Relaxed surfaces of NaGeZn (P-6m2)

Miller indices refer to the conventional cell with roughly a = 4.4 Å, c = 10.9 Å. A slab's termination, or an adsorbate's site, needn't be the most stable one. Unless it was free, the lattice is the bulk crystal's, which may come from another functional.

A (0001) slab (3 Ge, 3 Na and 3 Zn atoms), relaxed in RPBE with the first 5 atoms held:
9
Lattice="4.4862 0 0 -2.2431 3.8851 0 0 0 24.1973" pbc="T T F"
Zn 2.243 1.295 6.321
Ge 0 2.59 6.64
Na 0 0 8.003
Ge 0 2.59 9.417
Zn 2.243 1.295 9.855
Na 0 0 11.739
Ge 2.243 1.295 13.723
Zn 0 2.59 13.731
Na 0 0 15.456

A (0001) slab with H added as an adsorbate (9 Ge, 1 H, 9 Na and 9 Zn atoms), relaxed in RPBE with the first 15 atoms held:
28
Lattice="0 7.7702 0 -6.7292 3.8851 0 0 0 24.1973" pbc="T T F"
Zn -2.243 1.295 6.321
Zn -4.486 5.18 6.321
Zn 0 5.18 6.321
Ge -4.486 2.59 6.64
Ge 0 2.59 6.64
Ge -2.243 6.475 6.64
Na 0 0 8.003
Na -2.243 3.885 8.003
Na -4.486 7.77 8.003
Ge -4.486 2.59 9.417
Ge 0 2.59 9.417
Ge -2.243 6.475 9.417
Zn -2.243 1.295 9.855
Zn -4.486 5.18 9.855
Zn 0 5.18 9.855
Na -6.679 3.856 11.678
Na -2.243 3.944 11.678
Na -4.537 7.741 11.678
Zn -4.529 2.615 13.647
Zn -2.243 6.426 13.647
Zn -6.687 6.5 13.647
Ge -4.486 5.18 13.714
Ge 0 5.18 13.714
Ge -2.243 1.295 13.765
H -2.243 1.295 15.433
Na -6.681 3.857 15.402
Na -2.243 3.941 15.402
Na -4.535 7.742 15.402

A (0001) slab with CO added as an adsorbate (1 C, 9 Ge, 9 Na, 1 O and 9 Zn atoms), relaxed in RPBE with the first 12 atoms held:
29
Lattice="0 7.7702 0 -6.7292 3.8851 0 0 0 24.1973" pbc="T T F"
Na 0 0 6.275
Na -2.243 3.885 6.275
Na -4.486 7.77 6.275
Ge -2.243 1.295 8.014
Zn -4.486 2.59 8.028
Zn 0 2.59 8.028
Ge -4.486 5.18 8.014
Ge 0 5.18 8.014
Zn -2.243 6.475 8.028
Na 0 0 10.012
Na -2.243 3.885 10.012
Na -4.486 7.77 10.012
Zn -2.243 1.295 11.939
Zn -4.487 5.18 11.926
Zn 0 5.18 11.939
Ge -0.006 2.593 12.292
Ge -2.238 6.478 12.292
Ge -4.487 10.355 12.292
Na -6.707 3.898 13.749
Na -2.267 3.899 13.75
Na -4.486 7.744 13.749
Ge -4.487 2.594 15.093
Ge -6.726 6.473 15.092
Ge -2.247 6.474 15.093
Zn -2.243 1.295 15.396
Zn 0 5.18 15.396
Zn -4.488 5.181 15.614
C -4.46 5.165 17.771
O -4.421 5.143 18.916

A (0001) slab with CO added as an adsorbate (1 C, 9 Ge, 9 Na, 1 O and 9 Zn atoms), relaxed in RPBE with the first 15 atoms held:
29
Lattice="0 7.7702 0 -6.7292 3.8851 0 0 0 24.1973" pbc="T T F"
Zn -2.243 1.295 6.321
Zn -4.486 5.18 6.321
Zn 0 5.18 6.321
Ge -4.486 2.59 6.64
Ge 0 2.59 6.64
Ge -2.243 6.475 6.64
Na 0 0 8.003
Na -2.243 3.885 8.003
Na -4.486 7.77 8.003
Ge -4.486 2.59 9.417
Ge 0 2.59 9.417
Ge -2.243 6.475 9.417
Zn -2.243 1.295 9.855
Zn -4.486 5.18 9.855
Zn 0 5.18 9.855
Na -6.727 3.886 11.727
Na -2.244 3.885 11.727
Na -4.483 7.766 11.73
Zn -4.483 10.355 13.747
Ge -4.483 5.18 13.762
Zn -6.724 6.474 13.751
Zn -2.242 6.474 13.754
Ge -6.722 9.064 13.762
Ge -2.244 9.063 13.762
Na -6.726 3.891 15.508
Na -2.243 3.877 15.507
Na -4.475 7.748 15.562
C -5.258 9.045 17.743
O -5.663 9.81 18.503

A (0001) slab (9 Ge, 9 Na and 9 Zn atoms), relaxed in RPBE with the first 15 atoms held:
27
Lattice="0 7.7702 0 -6.7292 3.8851 0 0 0 24.1973" pbc="T T F"
Zn -2.243 1.295 6.321
Zn -4.486 5.18 6.321
Zn 0 5.18 6.321
Ge -4.486 2.59 6.64
Ge 0 2.59 6.64
Ge -2.243 6.475 6.64
Na 0 0 8.003
Na -2.243 3.885 8.003
Na -4.486 7.77 8.003
Ge -4.486 2.59 9.417
Ge 0 2.59 9.417
Ge -2.243 6.475 9.417
Zn -2.243 1.295 9.855
Zn -4.486 5.18 9.855
Zn 0 5.18 9.855
Na -6.728 3.886 11.726
Na -2.244 3.885 11.726
Na -4.485 7.769 11.726
Zn -6.728 6.476 13.75
Zn -2.241 6.475 13.749
Ge -2.242 1.295 13.762
Ge -4.485 5.179 13.762
Ge 0 5.179 13.761
Zn -4.486 10.358 13.753
Na 0 0.002 15.503
Na -2.243 3.884 15.503
Na -4.482 7.762 15.522
